Relaxed structures from a DFT study of Au on Si's site in Si3N4 (P63/m)

They can include metastable forms and reference structures, such as a clean host or a free molecule. Learned potentials proposed many of the starting structures, and made any amorphous part.

A periodic cell (AuN96Si71, charge -1), relaxed in HSE06:
168
Lattice="0 -13.1593 0 11.3963 -6.5797 0 -3.7988 6.5797 11.6104" pbc="T T T"
N 8.689 -15.381 0.696
Si 5.41 -14.715 0.712
Si 10.035 -14.319 0.718
N 5.187 -12.974 0.729
N 1.377 -11.158 0.711
N 8.95 -11.197 0.726
Si -0.215 -10.486 0.726
Si 7.362 -10.493 0.732
N 0.014 -8.779 0.728
N 7.574 -8.775 0.725
N 4.815 -8.743 0.72
Si 1.596 -8.11 0.716
Si 9.165 -8.113 0.732
Si 6.207 -7.716 0.727
N 1.359 -6.399 0.698
N 9.012 -6.391 0.733
N 5.16 -4.637 0.711
Si 3.58 -3.924 0.707
N 1.012 -2.187 0.746
N 3.793 -2.212 0.67
Si 2.424 -1.164 0.733
N 6.303 -15.292 1.976
Si 7.84 -15.866 2.147
N 2.315 -13.329 2.149
N 2.773 -4.532 2.123
N 10.398 -17.592 2.179
N 9.987 -13.37 2.174
Si 5.149 -12.04 2.199
Si 9.779 -11.651 2.181
Si 2.202 -11.613 2.164
N 3.79 -10.952 2.152
N 6.558 -10.999 2.181
Si 4.013 -9.25 2.171
N 9.978 -8.582 2.177
N 2.436 -8.529 2.171
N 6.172 -6.762 2.182
Si 1.333 -5.463 2.151
Si 9 -5.457 2.189
Si 6.023 -5.017 2.166
N -0.026 -4.399 2.174
N 7.636 -4.431 2.197
Si 0.167 -2.684 2.176
N 3.459 -2.285 3.372
N 8.679 -15.39 3.613
Si 10.025 -14.322 3.625
N 1.38 -11.168 3.627
N 8.944 -11.206 3.635
Si -0.209 -10.485 3.627
Si 7.354 -10.5 3.637
N 0.014 -8.774 3.625
N 7.577 -8.78 3.633
N 4.817 -8.749 3.625
Si 1.594 -8.094 3.62
Si 9.172 -8.124 3.641
Si 6.212 -7.724 3.622
N 1.368 -6.378 3.623
N 9.029 -6.402 3.641
N 5.157 -4.544 3.636
Si 3.496 -3.966 3.576
N 0.882 -2.127 3.635
Si 2.282 -1.119 3.586
N 5.065 -12.863 3.68
Au 5.268 -1.761 3.897
Si 5.143 -11.982 5.111
Si 2.204 -11.629 5.079
N 6.561 -10.971 5.103
N 3.773 -10.926 5.127
Si 4.01 -9.232 5.081
N 2.444 -8.507 5.066
N -1.412 -6.799 5.091
N 6.184 -6.769 5.072
Si 1.351 -5.433 5.077
Si 8.986 -5.44 5.079
Si -1.614 -5.076 5.085
Si 6.019 -5.042 5.078
N -0.024 -4.392 5.082
N 2.77 -4.438 5.076
N 7.615 -4.389 5.079
Si 0.174 -2.676 5.094
Si 7.95 -2.684 5.123
N -1.412 -1.996 5.105
N 2.35 -0.198 5.06
N -1.011 2.165 5.079
N 6.602 -14.884 5.345
N 1.368 -11.191 6.533
N 8.958 -11.195 6.54
Si -0.211 -10.481 6.533
Si 7.374 -10.484 6.545
N 0.046 -8.773 6.521
N 7.584 -8.767 6.55
N 4.818 -8.735 6.53
Si 1.615 -8.084 6.519
Si 9.172 -8.102 6.546
Si 6.214 -7.719 6.53
N 1.392 -6.368 6.532
N 9.004 -6.379 6.533
N 5.185 -4.601 6.528
Si 3.601 -3.898 6.51
N 1.038 -2.181 6.522
N 3.865 -2.181 6.474
Si 2.449 -1.151 6.5
N 8.778 -15.448 6.606
N 5.154 -12.913 6.579
Si -1.328 -7.739 6.554
Si 5.482 -1.449 6.584
Si 5.162 -11.984 8.017
N 6.573 -10.977 8.001
N 3.788 -10.947 8.009
Si 4.015 -9.239 7.983
N 2.443 -8.524 7.964
N -1.395 -6.778 7.995
N 6.191 -6.775 7.983
Si 1.379 -5.414 7.978
Si -1.589 -5.057 7.986
Si 6.012 -5.053 7.986
N 0 -4.375 7.976
N 2.786 -4.391 7.966
N 7.601 -4.388 7.994
Si 0.223 -2.665 7.977
Si 7.846 -2.678 8.006
N -1.366 -1.966 7.984
N 6.27 -1.941 8.044
N 2.403 -0.21 7.966
Si -2.416 1.152 7.98
Si 2.208 1.518 7.977
N -1.006 2.154 7.982
Si 7.387 -10.486 9.445
N 0.007 -8.775 9.408
N 4.83 -8.753 9.427
N 7.603 -8.771 9.442
Si 1.597 -8.089 9.409
Si -1.368 -7.733 9.446
Si 6.222 -7.73 9.433
N 1.403 -6.365 9.423
N -2.424 -4.607 9.434
N 5.167 -4.612 9.434
Si 3.585 -3.905 9.43
N 1.029 -2.171 9.429
N 3.809 -2.192 9.421
Si -2.203 -1.521 9.434
Si 2.431 -1.149 9.424
N -2.399 0.199 9.424
N 1.372 1.96 9.428
Si -0.209 2.668 9.428
Si 5.4 -1.511 9.462
N 5.196 0.21 9.459
N -2.762 4.397 9.466
N 2.438 -8.53 10.83
Si 5.173 -12.003 10.905
N 3.798 -10.962 10.897
N 6.584 -10.997 10.89
Si 4.012 -9.242 10.885
N -1.413 -6.783 10.892
N 6.192 -6.781 10.881
Si 1.374 -5.442 10.895
Si -1.588 -5.059 10.886
Si 5.998 -5.061 10.889
N 0.003 -4.388 10.876
N 2.772 -4.408 10.879
N 7.588 -4.388 10.887
Si 0.221 -2.676 10.88
Si 7.81 -2.676 10.903
N -1.359 -1.966 10.877
N 6.221 -1.979 10.908
N 2.4 -0.203 10.876
Si -2.433 1.146 10.873
Si 2.211 1.522 10.88
N -1.026 2.154 10.867

A periodic cell (AuN96Si71, charge -2, net moment 1 μB), relaxed in HSE06:
168
Lattice="0 -13.1593 0 11.3963 -6.5797 0 -3.7988 6.5797 11.6104" pbc="T T T"
N 8.623 -15.331 0.711
Si 5.378 -14.683 0.738
Si 10.019 -14.315 0.724
N 5.202 -12.95 0.738
N 1.384 -11.168 0.708
N 8.932 -11.208 0.728
Si -0.211 -10.504 0.719
Si 7.369 -10.472 0.734
N -0.018 -8.799 0.729
N 7.596 -8.766 0.717
N 4.812 -8.739 0.721
Si 1.567 -8.121 0.716
Si 9.193 -8.11 0.724
Si 6.22 -7.724 0.72
N 1.29 -6.435 0.682
N 9.026 -6.389 0.714
N 5.177 -4.605 0.716
Si 3.561 -3.914 0.681
N 3.788 -2.185 0.687
N 0.973 -2.122 0.718
Si 2.406 -1.151 0.728
N 2.44 -4.348 1.8
Si 1.256 -5.441 2.124
N 7.674 -4.385 2.087
N 10.419 -17.597 2.175
Si 7.822 -15.836 2.167
N 6.259 -15.103 2.169
N 9.957 -13.376 2.181
N 2.343 -13.336 2.159
Si 5.18 -11.99 2.182
Si 9.729 -11.655 2.194
Si 2.211 -11.625 2.164
N 3.8 -10.949 2.172
N 6.553 -10.938 2.178
Si 4.007 -9.233 2.177
N 10.013 -8.56 2.176
N 2.42 -8.536 2.173
N 6.208 -6.779 2.16
Si 9.01 -5.438 2.165
Si 6.068 -5.035 2.169
N -0.114 -4.395 2.201
Si 0.215 -2.7 2.176
Au 3.554 -4.05 3.51
N 8.629 -15.359 3.629
Si 5.419 -14.649 3.629
Si 10.012 -14.323 3.631
N 5.285 -12.903 3.633
N 1.399 -11.161 3.621
N 8.886 -11.229 3.64
Si -0.188 -10.488 3.617
Si 7.346 -10.461 3.641
N 0.001 -8.774 3.624
N 7.589 -8.756 3.635
N 4.813 -8.722 3.629
Si 1.583 -8.071 3.626
Si 9.19 -8.104 3.627
Si 6.221 -7.696 3.632
N 1.353 -6.364 3.622
N 9.017 -6.377 3.624
N 0.992 -2.149 3.626
N 3.835 -1.983 3.619
Si 2.404 -1.128 3.622
N 5.525 -4.548 3.652
Si 5.182 -11.99 5.085
Si 2.214 -11.628 5.076
N 3.801 -10.95 5.077
N 6.553 -10.938 5.104
Si 4.007 -9.233 5.079
N 2.422 -8.53 5.082
N -1.435 -6.796 5.081
N 6.216 -6.785 5.107
Si 1.304 -5.435 5.125
Si 9.018 -5.439 5.085
Si -1.646 -5.073 5.078
Si 6.083 -5.044 5.117
N -0.083 -4.396 5.07
Si 0.216 -2.698 5.076
Si 7.826 -2.677 5.093
N -1.383 -1.984 5.079
N 6.262 -1.942 5.088
N 2.349 -0.181 5.088
N -0.971 2.14 5.06
N 7.685 -4.386 5.178
N 2.56 -4.421 5.381
N 8.626 -15.327 6.547
N 5.206 -12.954 6.527
N 1.392 -11.169 6.53
N 8.94 -11.208 6.542
Si -0.203 -10.503 6.512
Si 7.374 -10.477 6.548
N -0.012 -8.797 6.518
N 4.814 -8.743 6.536
Si 1.569 -8.114 6.541
Si 9.194 -8.112 6.531
Si -1.373 -7.734 6.538
Si 6.222 -7.729 6.544
N 9.029 -6.392 6.533
N 0.987 -2.142 6.535
Si 5.382 -1.531 6.519
Si 2.416 -1.161 6.519
N 7.598 -8.771 6.558
N 1.287 -6.429 6.574
N 5.193 -4.598 6.554
Si 3.569 -3.929 6.563
N 3.795 -2.196 6.554
N -1.012 2.155 7.947
Si 5.177 -12.015 7.979
N 3.808 -10.967 7.973
N 6.57 -10.985 7.994
Si 4.009 -9.252 7.982
N 2.426 -8.553 7.987
N -1.417 -6.784 7.987
N 6.191 -6.782 7.997
Si 1.388 -5.431 7.984
Si -1.588 -5.061 7.979
Si 6.006 -5.053 8
N 0.002 -4.385 7.983
N 7.604 -4.389 8.012
Si 0.21 -2.671 7.979
Si 7.81 -2.674 7.986
N -1.384 -1.989 7.989
N 6.226 -1.968 7.98
N 2.395 -0.205 7.976
Si -2.419 1.145 7.978
Si 2.222 1.517 7.972
N 2.8 -4.435 8.057
Si 7.384 -10.491 9.438
N -0.001 -8.777 9.405
N 4.815 -8.752 9.433
N 7.59 -8.777 9.447
Si 1.586 -8.099 9.438
Si -1.378 -7.735 9.434
Si 6.215 -7.73 9.442
N 1.397 -6.38 9.449
N -2.427 -4.609 9.429
N 1.012 -2.163 9.432
N 3.794 -2.198 9.445
Si -2.215 -1.522 9.433
Si 5.384 -1.531 9.428
Si 2.421 -1.153 9.426
N -2.4 0.196 9.423
N 5.204 0.195 9.429
N 1.39 1.977 9.411
Si -0.201 2.662 9.386
N -2.783 4.411 9.437
N 5.183 -4.604 9.462
Si 3.591 -3.917 9.469
N -0.991 2.142 10.795
Si 5.17 -12.015 10.88
N 3.798 -10.969 10.86
N 6.578 -11.003 10.882
Si 4.005 -9.253 10.884
N 2.424 -8.545 10.888
N -1.41 -6.78 10.879
N 6.18 -6.783 10.889
Si 1.375 -5.431 10.893
Si -1.586 -5.059 10.876
Si 6.015 -5.058 10.905
N 0.001 -4.384 10.882
N 2.765 -4.4 10.908
N 7.606 -4.384 10.905
Si 0.21 -2.67 10.882
Si 7.806 -2.669 10.888
N -1.378 -1.979 10.881
N 6.213 -1.987 10.876
N 2.393 -0.202 10.874
Si -2.406 1.151 10.885
Si 2.2 1.524 10.878

A periodic cell (AuN96Si71, charge -3), relaxed in HSE06:
168
Lattice="0 -13.1593 0 11.3963 -6.5797 0 -3.7988 6.5797 11.6104" pbc="T T T"
N 8.62 -15.342 0.71
Si 5.374 -14.682 0.745
Si 10.008 -14.323 0.727
N 5.212 -12.943 0.735
N 1.386 -11.165 0.711
N 8.905 -11.227 0.719
Si -0.209 -10.501 0.724
Si 7.359 -10.462 0.722
N -0.015 -8.792 0.731
N 7.603 -8.761 0.712
N 4.814 -8.736 0.722
Si 1.573 -8.116 0.726
Si 9.214 -8.12 0.736
Si 6.227 -7.72 0.719
N 1.336 -6.423 0.708
N 9.034 -6.393 0.715
N 5.185 -4.597 0.693
N 3.785 -2.17 0.688
N 0.937 -2.052 0.683
Si 2.401 -1.138 0.728
Si 3.545 -3.897 0.781
N 2.172 -4.101 1.774
Si 1.218 -5.425 2.14
N 7.662 -4.391 2.087
N 10.414 -17.596 2.177
Si 7.808 -15.842 2.17
N 6.254 -15.1 2.17
N 9.927 -13.393 2.181
N 2.341 -13.336 2.163
Si 5.187 -11.989 2.185
Si 9.678 -11.675 2.197
Si 2.213 -11.635 2.169
N 3.801 -10.95 2.172
N 6.547 -10.919 2.171
Si 4.011 -9.235 2.18
N 10.045 -8.586 2.171
N 2.42 -8.542 2.18
N 6.213 -6.781 2.158
Si 9.001 -5.439 2.166
Si 6.039 -5.036 2.173
N -0.181 -4.43 2.216
Si 0.308 -2.77 2.158
Au 3.578 -4.382 3.24
N 8.627 -15.373 3.63
Si 5.371 -14.663 3.632
Si 10.005 -14.332 3.634
N 5.328 -12.89 3.632
N 1.398 -11.159 3.622
Si -0.191 -10.495 3.622
Si 7.336 -10.454 3.643
N -0.005 -8.782 3.626
N 7.6 -8.754 3.632
N 4.819 -8.725 3.631
Si 1.575 -8.073 3.628
Si 9.216 -8.116 3.61
Si 6.23 -7.694 3.631
N 1.303 -6.376 3.621
N 9.027 -6.383 3.625
N 0.991 -2.148 3.631
N 3.83 -1.999 3.649
Si 2.441 -1.162 3.628
N 8.859 -11.248 3.653
N 5.53 -4.556 3.672
Si 5.184 -11.99 5.078
Si 2.209 -11.637 5.076
N 3.797 -10.952 5.078
N 6.542 -10.918 5.112
Si 4.007 -9.235 5.078
N 2.422 -8.526 5.082
N -1.442 -6.8 5.081
N 6.225 -6.795 5.114
Si 1.331 -5.425 5.112
Si 9.02 -5.444 5.086
Si -1.638 -5.074 5.077
Si 6.087 -5.055 5.122
N -0.073 -4.397 5.079
Si 0.222 -2.695 5.065
Si 7.815 -2.68 5.091
N -1.383 -1.989 5.083
N 6.264 -1.938 5.088
N 2.329 -0.182 5.093
N -0.969 2.137 5.07
N 7.687 -4.392 5.18
N 2.627 -4.445 5.285
N 8.627 -15.334 6.545
N 5.207 -12.952 6.526
N 1.392 -11.162 6.532
N 8.941 -11.209 6.542
Si -0.203 -10.5 6.525
Si 7.376 -10.475 6.549
N -0.012 -8.793 6.523
N 4.812 -8.742 6.538
Si 1.57 -8.107 6.539
Si 9.197 -8.111 6.531
Si -1.377 -7.735 6.536
Si 6.223 -7.733 6.547
N 9.034 -6.39 6.542
Si 3.567 -3.933 6.514
N 0.992 -2.155 6.536
Si 5.378 -1.533 6.509
Si 2.416 -1.164 6.511
N 7.602 -8.771 6.568
N 1.293 -6.421 6.567
N 5.196 -4.6 6.553
N 3.793 -2.199 6.561
Si 5.177 -12.015 7.977
N 3.808 -10.966 7.972
N 6.571 -10.983 7.997
Si 4.007 -9.251 7.983
N 2.426 -8.548 7.987
N -1.418 -6.784 7.986
N 6.193 -6.782 8
Si 1.388 -5.43 7.977
Si -1.588 -5.062 7.979
Si 6.004 -5.052 7.998
N 0 -4.386 7.988
N 2.798 -4.433 8.027
N 7.603 -4.389 8.017
Si 0.21 -2.673 7.977
Si 7.807 -2.672 7.982
N -1.382 -1.984 7.994
N 6.223 -1.969 7.975
N 2.392 -0.205 7.973
Si -2.416 1.148 7.989
Si 2.22 1.516 7.969
N -1.009 2.158 7.967
Si 7.385 -10.487 9.44
N -0.001 -8.777 9.41
N 4.815 -8.751 9.434
Si 1.585 -8.097 9.441
Si -1.377 -7.734 9.435
Si 6.216 -7.728 9.445
N 1.399 -6.376 9.445
N -2.427 -4.605 9.429
Si 3.585 -3.916 9.446
N 1.009 -2.161 9.432
N 3.789 -2.199 9.435
Si -2.213 -1.514 9.439
Si 5.377 -1.533 9.421
Si 2.419 -1.153 9.422
N -2.395 0.205 9.441
N 5.207 0.195 9.427
N 1.394 1.978 9.406
Si -0.198 2.66 9.419
N -2.786 4.416 9.428
N 7.592 -8.774 9.451
N 5.178 -4.609 9.459
N -0.972 2.142 10.84
Si 5.175 -12.019 10.882
N 3.805 -10.973 10.852
N 6.582 -11.001 10.884
Si 4.002 -9.257 10.884
N 2.426 -8.541 10.888
N -1.399 -6.769 10.871
N 6.186 -6.783 10.893
Si 1.373 -5.428 10.891
Si -1.586 -5.055 10.877
Si 6.014 -5.054 10.908
N 0 -4.378 10.882
N 2.756 -4.388 10.891
N 7.606 -4.377 10.915
Si 0.212 -2.666 10.884
Si 7.798 -2.653 10.88
N -1.377 -1.976 10.887
N 6.197 -1.997 10.864
N 2.397 -0.203 10.869
Si -2.391 1.169 10.908
Si 2.204 1.525 10.87

A periodic cell (AuN96Si71, charge -1), relaxed in DD-r2SCAN (24.8% exact exchange):
168
Lattice="0 -13.1054 0 11.3496 -6.5527 0 -3.7832 6.5527 11.5686" pbc="T T T"
N 8.655 -15.322 0.692
Si 5.388 -14.653 0.708
Si 9.993 -14.264 0.715
N 5.164 -12.919 0.725
N 8.915 -11.152 0.725
N 1.375 -11.114 0.709
Si 7.334 -10.452 0.731
Si -0.21 -10.444 0.724
N 0.016 -8.743 0.726
N 4.794 -8.71 0.719
N 7.542 -8.739 0.724
Si 1.59 -8.075 0.714
Si 9.126 -8.077 0.731
Si 6.179 -7.687 0.726
N 1.354 -6.371 0.696
N 8.974 -6.362 0.731
N 5.143 -4.618 0.709
Si 3.569 -3.91 0.704
N 1.006 -2.18 0.745
N 3.778 -2.204 0.669
Si 2.413 -1.162 0.731
N 6.28 -15.225 1.962
Si 7.807 -15.8 2.138
N 2.306 -13.278 2.142
N 3.776 -10.909 2.147
Si 1.33 -5.439 2.144
N 2.764 -4.513 2.116
N 10.359 -17.52 2.172
N 9.947 -13.318 2.166
Si 5.131 -11.992 2.19
Si 2.194 -11.569 2.157
Si 9.739 -11.607 2.173
N 6.533 -10.954 2.174
Si 3.995 -9.214 2.165
N 2.425 -8.495 2.164
N 9.933 -8.547 2.17
N 6.144 -6.736 2.176
Si 8.965 -5.433 2.182
Si 6 -4.997 2.159
N -0.026 -4.381 2.167
N 7.606 -4.412 2.189
Si 0.163 -2.673 2.169
N 3.439 -2.277 3.366
N 8.641 -15.328 3.601
Si 9.983 -14.266 3.612
N 8.909 -11.162 3.623
N 1.378 -11.124 3.614
Si 7.326 -10.458 3.625
Si -0.205 -10.443 3.615
N 0.014 -8.74 3.613
N 4.795 -8.715 3.612
N 7.545 -8.744 3.621
Si 1.587 -8.06 3.608
Si 9.132 -8.089 3.629
Si 6.184 -7.694 3.61
N 1.362 -6.351 3.611
N 8.991 -6.374 3.629
N 5.141 -4.514 3.625
Si 3.482 -3.95 3.564
N 0.873 -2.119 3.622
Si 2.268 -1.117 3.574
N 5.048 -12.814 3.668
Au 5.245 -1.752 3.884
N 2.432 -8.474 5.048
N 2.342 -0.2 5.043
Si 5.124 -11.934 5.095
Si 2.197 -11.585 5.061
N 3.759 -10.884 5.107
N 6.536 -10.927 5.086
Si 3.992 -9.196 5.063
N -1.406 -6.775 5.073
N 6.157 -6.742 5.054
Si 1.347 -5.41 5.059
Si 8.952 -5.416 5.062
Si -1.607 -5.059 5.068
Si 5.997 -5.022 5.062
N -0.024 -4.375 5.064
N 2.761 -4.421 5.059
N 7.585 -4.371 5.062
Si 0.169 -2.666 5.076
Si 7.916 -2.672 5.106
N -1.41 -1.988 5.088
N -1.003 2.156 5.061
N 6.572 -14.824 5.331
N 8.923 -11.151 6.517
N 1.366 -11.147 6.51
Si -0.206 -10.44 6.51
Si 7.346 -10.442 6.522
N 0.046 -8.738 6.498
N 4.796 -8.701 6.507
N 7.552 -8.731 6.526
Si 9.133 -8.067 6.523
Si 1.608 -8.05 6.496
Si -1.324 -7.71 6.531
Si 6.186 -7.689 6.507
N 8.966 -6.351 6.51
N 1.386 -6.34 6.509
N 5.166 -4.582 6.506
Si 3.589 -3.884 6.488
N 1.031 -2.174 6.499
N 3.849 -2.174 6.453
Si 2.437 -1.15 6.478
N 8.74 -15.385 6.584
N 5.133 -12.859 6.558
Si 5.458 -1.442 6.564
N 2.431 -8.488 7.935
Si 1.375 -5.39 7.95
N 0 -4.358 7.948
N 2.776 -4.373 7.938
Si 0.219 -2.654 7.949
N 2.393 -0.212 7.938
Si 2.2 1.509 7.949
Si 5.143 -11.934 7.99
N 3.773 -10.903 7.98
N 6.548 -10.932 7.973
Si 3.996 -9.201 7.955
N -1.389 -6.753 7.966
N 6.166 -6.75 7.954
Si -1.582 -5.039 7.958
Si 5.989 -5.035 7.959
N 7.571 -4.371 7.966
Si 7.812 -2.667 7.979
N -1.363 -1.958 7.955
N 6.242 -1.933 8.018
Si -2.404 1.149 7.952
N -0.999 2.146 7.953
Si 7.36 -10.444 9.412
N 0.007 -8.74 9.375
N 4.809 -8.719 9.393
N 7.573 -8.736 9.408
Si 1.589 -8.054 9.375
Si -1.364 -7.705 9.412
Si 6.196 -7.701 9.399
N 1.396 -6.337 9.388
N -2.412 -4.59 9.401
N 5.148 -4.594 9.401
Si 3.573 -3.89 9.397
N 1.023 -2.164 9.395
N 3.793 -2.183 9.39
Si -2.195 -1.512 9.401
Si 5.377 -1.503 9.43
Si 2.419 -1.147 9.391
N -2.389 0.2 9.391
N 5.175 0.211 9.426
N 1.369 1.95 9.395
Si -0.205 2.656 9.394
N -2.752 4.377 9.434
Si 3.994 -9.204 10.846
N 2.427 -8.494 10.789
N 6.168 -6.756 10.843
Si -1.58 -5.042 10.847
N 0.003 -4.37 10.838
N 2.763 -4.389 10.841
N 7.558 -4.371 10.849
Si 0.218 -2.666 10.841
N -1.356 -1.957 10.839
N 2.39 -0.205 10.838
Si -2.421 1.143 10.834
Si 2.203 1.513 10.842
N -1.019 2.146 10.828
Si 5.154 -11.952 10.867
N 6.559 -10.952 10.852
N 3.783 -10.917 10.858
N -1.407 -6.759 10.853
Si 1.37 -5.418 10.855
Si 5.974 -5.043 10.85
Si 7.775 -2.665 10.865
N 6.193 -1.971 10.87

A periodic cell (AuN96Si71, charge -2, net moment 1 μB), relaxed in DD-r2SCAN (24.8% exact exchange):
168
Lattice="0 -13.1054 0 11.3496 -6.5527 0 -3.7832 6.5527 11.5686" pbc="T T T"
N 8.586 -15.267 0.708
Si 5.356 -14.619 0.735
Si 9.976 -14.257 0.722
N 5.181 -12.893 0.735
N 8.9 -11.161 0.725
N 1.382 -11.122 0.706
Si -0.206 -10.459 0.716
Si 7.344 -10.429 0.732
N -0.017 -8.761 0.726
N 4.791 -8.704 0.718
N 7.566 -8.73 0.714
Si 1.56 -8.082 0.713
Si 9.155 -8.072 0.72
Si 6.193 -7.693 0.716
N 1.284 -6.404 0.679
N 8.99 -6.358 0.71
N 5.161 -4.584 0.712
Si 3.551 -3.898 0.675
N 3.774 -2.175 0.685
N 0.97 -2.116 0.716
Si 2.396 -1.148 0.725
N 2.451 -4.341 1.796
Si 1.26 -5.413 2.116
N 7.646 -4.365 2.078
N 10.38 -17.521 2.167
Si 7.789 -15.77 2.159
N 6.231 -15.039 2.161
N 2.334 -13.282 2.151
N 9.917 -13.322 2.173
Si 5.162 -11.937 2.174
Si 2.204 -11.578 2.156
Si 9.694 -11.607 2.185
N 3.785 -10.903 2.164
N 6.529 -10.891 2.17
Si 3.989 -9.193 2.169
N 2.408 -8.497 2.164
N 9.969 -8.521 2.168
N 6.185 -6.753 2.151
Si 8.977 -5.412 2.156
Si 6.048 -5.017 2.158
N -0.108 -4.374 2.192
Si 0.21 -2.685 2.168
Au 3.539 -4.034 3.525
N 8.592 -15.296 3.616
Si 5.395 -14.586 3.615
Si 9.97 -14.265 3.618
N 5.262 -12.848 3.62
N 8.854 -11.181 3.626
N 1.397 -11.114 3.607
Si -0.184 -10.443 3.604
Si 7.32 -10.417 3.627
N 0.002 -8.735 3.61
N 4.791 -8.686 3.615
N 7.559 -8.719 3.621
Si 9.151 -8.066 3.614
Si 1.577 -8.032 3.613
Si 6.194 -7.664 3.618
N 1.35 -6.331 3.61
N 8.981 -6.347 3.61
N 5.51 -4.534 3.633
N 0.986 -2.14 3.613
N 3.817 -1.973 3.607
Si 2.391 -1.123 3.61
N -0.965 2.136 5.041
Si 5.163 -11.938 5.066
Si 2.206 -11.58 5.058
N 3.787 -10.903 5.058
N 6.529 -10.892 5.085
Si 3.989 -9.192 5.06
N 2.41 -8.492 5.063
N -1.428 -6.768 5.062
N 6.191 -6.758 5.088
Si 1.296 -5.409 5.109
Si 8.983 -5.413 5.066
Si -1.639 -5.053 5.059
Si 6.06 -5.023 5.095
N -0.086 -4.376 5.052
Si 0.212 -2.684 5.058
Si 7.791 -2.664 5.074
N -1.38 -1.972 5.06
N 6.234 -1.933 5.069
N 2.339 -0.18 5.069
N 7.655 -4.366 5.159
N 2.54 -4.395 5.376
N 8.589 -15.264 6.524
N 5.186 -12.896 6.503
N 8.905 -11.161 6.519
N 1.389 -11.122 6.506
Si -0.199 -10.458 6.488
Si 7.347 -10.432 6.524
N -0.012 -8.759 6.494
N 4.793 -8.707 6.511
N 7.567 -8.733 6.534
Si 1.562 -8.077 6.517
Si 9.155 -8.074 6.507
Si -1.369 -7.703 6.514
Si 6.195 -7.697 6.519
N 8.992 -6.362 6.508
N 5.174 -4.579 6.529
Si 3.558 -3.91 6.544
N 3.779 -2.184 6.531
N 0.98 -2.131 6.512
Si 5.36 -1.52 6.495
Si 2.404 -1.155 6.495
N 1.282 -6.399 6.552
N 3.793 -10.92 7.943
Si -1.58 -5.041 7.95
N 2.385 -0.204 7.947
Si -2.407 1.144 7.948
Si 2.214 1.51 7.943
N -1.005 2.149 7.917
Si 5.158 -11.961 7.95
N 6.545 -10.937 7.965
Si 3.991 -9.211 7.953
N 2.414 -8.515 7.958
N -1.411 -6.757 7.958
N 6.166 -6.755 7.967
Si 1.384 -5.405 7.956
Si 5.983 -5.033 7.97
N 0.002 -4.365 7.954
N 2.792 -4.415 8.032
N 7.573 -4.369 7.982
Si 0.206 -2.658 7.95
Si 7.776 -2.661 7.957
N -1.38 -1.978 7.959
N 6.199 -1.958 7.951
Si 7.357 -10.446 9.404
N 0 -8.74 9.371
N 4.794 -8.716 9.398
N 7.559 -8.74 9.412
Si 1.579 -8.062 9.404
Si -1.374 -7.703 9.4
Si 6.188 -7.699 9.407
N 1.391 -6.35 9.415
N -2.414 -4.59 9.395
N 5.166 -4.584 9.427
Si 3.581 -3.899 9.436
N 1.006 -2.154 9.398
N 3.78 -2.187 9.411
Si -2.207 -1.512 9.398
Si 5.362 -1.52 9.394
Si 2.41 -1.149 9.392
N -2.39 0.199 9.388
N 5.184 0.199 9.394
N 1.387 1.97 9.376
Si -0.197 2.653 9.352
N -2.773 4.393 9.403
Si 5.152 -11.962 10.84
N 6.555 -10.955 10.842
N 3.784 -10.923 10.82
Si 3.988 -9.213 10.844
N 2.413 -8.508 10.848
N -1.404 -6.753 10.839
N 6.156 -6.756 10.849
Si -1.578 -5.04 10.837
N 0.002 -4.364 10.842
Si 0.207 -2.657 10.843
Si 7.773 -2.656 10.849
N -1.374 -1.968 10.841
N 6.187 -1.976 10.836
N 2.385 -0.202 10.834
Si -2.394 1.149 10.844
Si 2.193 1.517 10.838
N -0.986 2.136 10.754
Si 1.372 -5.405 10.854
Si 5.992 -5.038 10.865
N 2.758 -4.38 10.87
N 7.575 -4.365 10.865
